Relaxed structures: CuPSe

In CuPSe, one Cu atom in 8 was replaced by Ni or Zn. All runs used one cell of 24 atoms, in which the atoms and the lattice relaxed.

CuPSe (Pnma), relaxed in HSE06:
{"group": "Pnma", "cell": {"a": 11.59, "b": 3.651, "c": 5.547}, "sites": [["Cu", "4c", 0.1529, 0.25, 0.1065], ["P", "4c", 0.0085, 0.25, 0.3713], ["Se", "4c", 0.1635, 0.75, 0.8178]]}

Ni substituting for Cu in CuPSe (Pnma), 1 in 8, relaxed in r2SCAN:
24
Lattice="0.0198 3.6854 5.4228 0.0198 -3.6854 5.4228 11.4923 0 0.0425" pbc="T T T"
Se 3.788 0.921 1.799
P 0.225 0.921 1.91
Cu 7.526 0.921 2.136
Cu 3.959 -0.916 3.335
P 11.391 -0.915 3.437
Se 7.646 -0.919 3.67
Se 1.891 -0.966 4.548
Se 1.891 2.809 4.548
P 5.632 -0.922 4.76
P 5.632 2.765 4.76
Cu 9.723 -0.931 4.861
Cu 9.723 2.773 4.861
Ni 1.855 -2.764 6.013
Cu 1.821 0.921 6.008
P 5.894 0.921 6.139
P 5.872 -2.764 6.151
Se 9.639 -2.764 6.39
Se 9.635 0.921 6.384
Se 3.88 0.921 7.228
P 0.15 0.921 7.444
Cu 7.555 0.921 7.565
Cu 3.979 -0.927 8.758
P 11.411 -0.928 8.86
Se 7.666 -0.923 9.093

Ni substituting for Cu in CuPSe (Pnma), 1 in 8, relaxed in PBEsol:
24
Lattice="0.0265 3.7036 5.3385 0.0265 -3.7036 5.3385 11.3955 0 0.0562" pbc="T T T"
Se 3.75 0.926 1.795
P 0.237 0.926 1.902
Cu 7.483 0.926 2.132
Cu 3.918 -0.923 3.272
P 11.284 -0.91 3.376
Se 7.597 -0.924 3.608
Se 1.881 -0.969 4.493
Se 1.881 2.821 4.493
P 5.576 -0.927 4.707
P 5.576 2.779 4.707
Cu 9.633 -0.929 4.816
Cu 9.633 2.78 4.816
Ni 1.865 -2.778 5.897
Cu 1.828 0.926 5.894
P 5.866 0.926 6.042
P 5.844 -2.778 6.056
Se 9.564 -2.778 6.281
Se 9.557 0.926 6.283
Se 3.843 0.926 7.136
P 0.175 0.926 7.341
Cu 7.515 0.926 7.478
Cu 3.944 -0.929 8.611
P 11.31 -0.942 8.715
Se 7.623 -0.928 8.946

Ni substituting for Cu in CuPSe (Pnma), 1 in 8, relaxed in HSE06:
24
Lattice="0.005 3.5876 5.5494 0.005 -3.5876 5.5494 11.5809 0 0.0117" pbc="T T T"
Se 3.796 0.897 1.741
P 0.203 0.897 1.967
Cu 7.547 0.897 2.178
Cu 3.995 -0.878 3.387
P 11.486 -0.885 3.481
Se 7.689 -0.896 3.806
Se 1.888 -0.957 4.585
Se 1.888 2.751 4.585
P 5.689 -0.897 4.842
P 5.689 2.69 4.842
Cu 9.822 -0.921 4.96
Cu 9.822 2.714 4.96
Ni 1.797 -2.691 6.135
Cu 1.801 0.897 6.128
P 5.855 -2.691 6.29
P 5.905 0.897 6.274
Se 9.704 -2.691 6.603
Se 9.711 0.897 6.571
Se 3.911 0.897 7.323
P 0.12 0.897 7.618
Cu 7.587 0.897 7.729
Cu 4 -0.915 8.936
P 11.491 -0.909 9.031
Se 7.694 -0.898 9.356

Zn substituting for Cu in CuPSe (Pnma), 1 in 8, relaxed in r2SCAN:
24
Lattice="-0.0118 3.855 5.3066 -0.0118 -3.855 5.3066 11.4989 0 -0.0254" pbc="T T T"
Se 3.916 0.964 1.781
P 0.06 0.964 2.123
Cu 7.546 0.964 2.094
Cu 3.958 -0.993 3.202
P 11.315 -1.017 3.242
Se 7.615 -0.97 3.531
Se 1.854 -0.923 4.37
Se 1.854 2.85 4.37
P 5.616 -0.963 4.641
P 5.616 2.89 4.641
Cu 9.699 -0.972 4.735
Cu 9.699 2.9 4.735
Zn 1.775 -2.891 5.81
P 5.891 -2.891 5.938
Cu 1.772 0.964 5.88
P 5.884 0.964 5.948
Se 9.613 -2.891 6.193
Se 9.622 0.964 6.169
Se 3.872 0.964 7.044
P 0.122 0.964 7.329
Cu 7.549 0.964 7.384
Cu 3.946 -0.935 8.509
P 11.304 -0.911 8.548
Se 7.604 -0.957 8.838

Zn substituting for Cu in CuPSe (Pnma), 1 in 8, relaxed in PBEsol:
24
Lattice="-0.0194 3.9054 5.1753 -0.0194 -3.9054 5.1753 11.3692 0 -0.0416" pbc="T T T"
Se 3.896 0.976 1.757
P 0.065 0.976 2.088
Cu 7.471 0.976 2.064
Cu 3.899 -1 3.08
P 11.17 -1.028 3.137
Se 7.508 -0.982 3.403
Se 1.84 -0.93 4.279
Se 1.84 2.883 4.279
P 5.522 -0.976 4.563
Cu 9.555 -0.985 4.628
P 5.522 2.929 4.563
Cu 9.555 2.937 4.628
Zn 1.764 -2.929 5.661
P 5.844 -2.929 5.734
Cu 1.77 0.976 5.712
P 5.831 0.976 5.744
Se 9.481 -2.929 5.996
Se 9.49 0.976 5.972
Se 3.838 0.976 6.891
P 0.121 0.976 7.158
Cu 7.463 0.976 7.224
Cu 3.88 -0.953 8.255
P 11.151 -0.925 8.313
Se 7.488 -0.971 8.578

Zn substituting for Cu in CuPSe (Pnma), 1 in 8, relaxed in HSE06:
24
Lattice="0.0004 3.7762 5.4524 0.0004 -3.7762 5.4524 11.5728 0 0.0004" pbc="T T T"
Se 3.946 0.944 1.779
P 0.055 0.944 2.13
Cu 7.559 0.944 2.175
Cu 4.029 -0.982 3.288
P 11.421 -0.985 3.387
Se 7.664 -0.948 3.708
Se 1.872 -0.9 4.441
Se 1.872 2.788 4.441
P 5.682 -0.937 4.786
P 5.682 2.825 4.786
Cu 9.782 -0.94 4.901
Cu 9.782 2.828 4.901
Zn 1.824 -2.832 5.945
Cu 1.782 0.944 6.038
P 5.922 -2.832 6.106
P 5.914 0.944 6.124
Se 9.696 -2.832 6.435
Se 9.695 0.944 6.435
Se 3.914 0.944 7.185
P 0.108 0.944 7.508
Cu 7.567 0.944 7.622
Cu 4.029 -0.906 8.741
P 11.421 -0.903 8.839
Se 7.664 -0.94 9.161
